Relaxed structures from a DFT study of a free-standing (111) film of 5 cation layers cut from cubic (fluorite, Fm-3m) CeO2; with 3 H2O taken up on each face per 51 Å² cell

They can include metastable forms, forms that only their symmetry keeps from distorting, and reference structures, such as a clean host or a free molecule. Many lattices were held, and may come from another functional. Learned potentials proposed many of the starting structures, and made any amorphous part.

A film (20 Ce, 12 H and 46 O atoms), relaxed in r2SCAN+rVV10:
78
Lattice="7.6747 0 0 3.8374 6.6465 0 0 0 32.6" pbc="T T F"
H 7.914 4.364 7.018
H 2.849 1.237 7.067
H 6.464 0.109 7.414
O 2.244 0.585 7.436
H 6.616 6.393 7.443
O 5.564 0.425 7.565
H 8.803 6.259 7.556
O 7.701 5.026 7.684
H 5.85 3.385 8.019
O 5.691 3.276 8.964
O 1.961 3.28 9.318
O 3.851 6.612 9.362
O 3.82 0.063 9.668
Ce 1.897 1.11 10.023
Ce 7.731 4.457 10.004
Ce 5.759 1.045 10.08
Ce 3.797 4.445 10.125
O 7.59 2.268 10.797
O 5.735 5.381 10.834
O 3.956 2.335 10.886
O 9.615 5.498 10.856
O 1.914 1.103 12.314
O 5.771 1.069 12.411
O 7.705 4.437 12.413
O 3.813 4.46 12.445
Ce 3.848 2.216 13.183
Ce 7.677 2.22 13.172
Ce 5.768 5.529 13.166
Ce 9.589 5.534 13.211
O 5.763 3.319 13.945
O 0.032 0.019 13.978
O 3.817 0.012 13.97
O 1.921 3.29 13.974
O 3.855 2.217 15.538
O 7.668 2.221 15.536
O 5.764 5.524 15.539
O 9.596 5.539 15.527
Ce 1.923 3.319 16.32
Ce 5.763 3.327 16.322
Ce 3.849 6.645 16.312
Ce 7.673 6.643 16.32
O 1.923 1.114 17.093
O 5.761 1.099 17.106
O 3.829 4.429 17.103
O 7.695 4.43 17.104
O 1.919 3.32 18.689
O 5.768 3.353 18.66
O 3.865 6.634 18.666
O 7.655 6.629 18.665
Ce 5.765 1.098 19.425
Ce 1.922 1.114 19.454
Ce 3.833 4.432 19.467
Ce 7.686 4.429 19.467
O 3.881 2.206 20.19
O 7.648 2.206 20.224
O 9.592 5.557 20.232
O 5.762 5.534 20.316
O 1.971 1.259 21.75
O 5.726 1.115 21.774
O 3.744 4.329 21.809
O 7.749 4.372 21.845
Ce 3.882 2.178 22.511
Ce 7.63 2.184 22.564
Ce 5.774 5.545 22.602
Ce 9.598 5.597 22.64
O 0.074 0.019 22.968
O 3.795 0.012 23.287
O 5.721 3.278 23.357
O 1.926 3.254 23.665
H 9.54 3.317 24.625
H 5.087 4.289 24.937
O 10.062 5.909 24.931
H 6.892 0.784 25.095
O 7.282 1.712 25.078
O 5.03 5.247 25.078
H 4.062 5.461 25.146
H 6.533 2.302 25.222
H 9.362 5.794 25.582

A film (20 Ce, 12 H and 46 O atoms), relaxed in r2SCAN+rVV10:
78
Lattice="7.6747 0 0 3.8374 6.6465 0 0 0 32.5" pbc="T T F"
H 7.415 4.177 6.992
H 0.762 1.027 7.327
H 9.798 4.516 7.422
O 1.505 1.618 7.491
H 8.788 2.545 7.475
O 3.089 4.731 7.49
O 8.119 4.065 7.639
H 10.82 5.688 7.642
H 3.763 0.006 7.946
O 3.821 0.072 8.905
O 7.616 0.046 9.215
O 5.689 3.313 9.283
O 1.97 3.307 9.601
Ce 7.656 4.375 9.931
Ce 1.85 1.141 10.006
Ce 3.833 4.425 9.968
Ce 5.776 1.147 10.06
O 5.807 5.599 10.725
O 3.866 2.065 10.821
O 7.621 2.21 10.796
O 9.475 5.642 10.762
O 1.868 1.119 12.347
O 3.819 4.436 12.254
O 7.65 4.413 12.335
O 5.776 1.12 12.383
Ce 3.818 2.209 13.12
Ce 7.659 2.227 13.145
Ce 5.744 5.542 13.101
Ce 9.564 5.539 13.103
O 5.716 3.348 13.907
O 9.594 3.339 13.906
O 3.828 6.615 13.909
O 7.648 6.645 13.881
O 3.821 2.206 15.471
O 7.653 2.217 15.462
O 5.749 5.546 15.477
O 9.564 5.549 15.466
Ce 11.498 6.642 16.246
Ce 5.735 3.333 16.254
Ce 9.577 3.329 16.255
Ce 7.652 6.644 16.255
O 1.894 1.124 17.039
O 5.743 1.113 17.04
O 3.81 4.429 17.027
O 7.666 4.421 17.037
O 9.577 3.334 18.625
O 5.738 3.358 18.599
O 3.84 6.63 18.601
O 7.634 6.627 18.591
Ce 1.897 1.117 19.398
Ce 5.746 1.109 19.358
Ce 3.81 4.432 19.395
Ce 7.663 4.43 19.399
O 3.848 2.189 20.127
O 7.639 2.211 20.152
O 9.563 5.577 20.168
O 5.744 5.542 20.253
O 5.727 1.146 21.707
O 1.934 1.25 21.737
O 3.704 4.316 21.695
O 7.747 4.381 21.773
Ce 3.872 2.202 22.45
Ce 7.608 2.192 22.539
Ce 5.749 5.533 22.536
Ce 9.567 5.605 22.52
O 3.841 6.588 22.911
O 3.847 0.033 23.217
O 5.708 3.365 23.228
O 2.006 3.369 23.628
H 9.345 3.087 24.491
O 7.688 1.719 24.872
O 5.565 6.273 25.04
H 6.637 0.309 25.06
H 1.157 0.441 25.087
O 9.949 6.11 25.114
H 6.474 6.559 25.194
H 10.599 5.474 25.431
H 7.339 2.353 25.508

A film (20 Ce, 12 H and 46 O atoms), relaxed in r2SCAN+rVV10:
78
Lattice="7.6747 0 0 3.8374 6.6465 0 0 0 32.5" pbc="T T F"
H 8.033 3.555 7.011
H 4.038 4.247 6.984
H 3.139 0.992 7.372
O 8.291 4.408 7.378
H 9.285 4.367 7.386
O 2.413 1.614 7.508
H 2.818 2.538 7.5
O 3.341 4.11 7.633
H 3.826 6.536 7.962
O 7.676 0.083 8.906
O 3.867 0.006 9.303
O 5.811 3.309 9.259
O 9.522 3.308 9.611
Ce 3.834 4.372 9.95
Ce 1.967 1.138 10.023
Ce 7.653 4.449 9.963
Ce 5.717 1.138 10.067
O 5.661 5.586 10.74
O 7.623 2.054 10.829
O 3.878 2.218 10.798
O 9.714 5.638 10.777
O 1.954 1.116 12.35
O 7.671 4.438 12.256
O 5.711 1.115 12.391
O 3.839 4.403 12.357
Ce 7.673 2.208 13.124
Ce 5.748 5.536 13.112
Ce 9.6 5.535 13.113
Ce 3.833 2.222 13.156
O 5.78 3.344 13.916
O 9.566 3.333 13.915
O 3.845 6.644 13.887
O 7.661 6.611 13.922
O 3.839 2.215 15.472
O 7.669 2.2 15.478
O 5.741 5.54 15.487
O 9.604 5.545 15.474
Ce 5.758 3.329 16.263
Ce 9.588 3.324 16.263
Ce 3.839 6.642 16.258
Ce 7.668 6.637 16.259
O 1.919 1.121 17.047
O 5.752 1.108 17.049
O 3.825 4.42 17.046
O 7.683 4.422 17.035
O 9.586 3.33 18.633
O 5.761 3.354 18.607
O 3.857 6.63 18.607
O 7.649 6.619 18.602
Ce 1.914 1.113 19.406
Ce 5.761 1.105 19.367
Ce 3.826 4.427 19.401
Ce 7.679 4.426 19.409
O 3.863 2.186 20.132
O 7.654 2.206 20.163
O 9.581 5.573 20.176
O 5.758 5.538 20.261
O 5.741 1.144 21.715
O 1.95 1.246 21.745
O 3.719 4.312 21.703
O 7.763 4.378 21.781
Ce 3.888 2.199 22.458
Ce 7.623 2.188 22.547
Ce 5.764 5.529 22.543
Ce 9.583 5.601 22.528
O 3.856 6.585 22.918
O 3.864 0.029 23.226
O 5.723 3.362 23.236
O 2.021 3.365 23.636
H 9.36 3.083 24.5
O 7.703 1.715 24.88
O 5.582 6.272 25.045
H 6.652 0.304 25.069
H 1.173 0.439 25.093
O 9.963 6.106 25.122
H 6.491 6.56 25.196
H 10.612 5.469 25.443
H 7.355 2.348 25.516
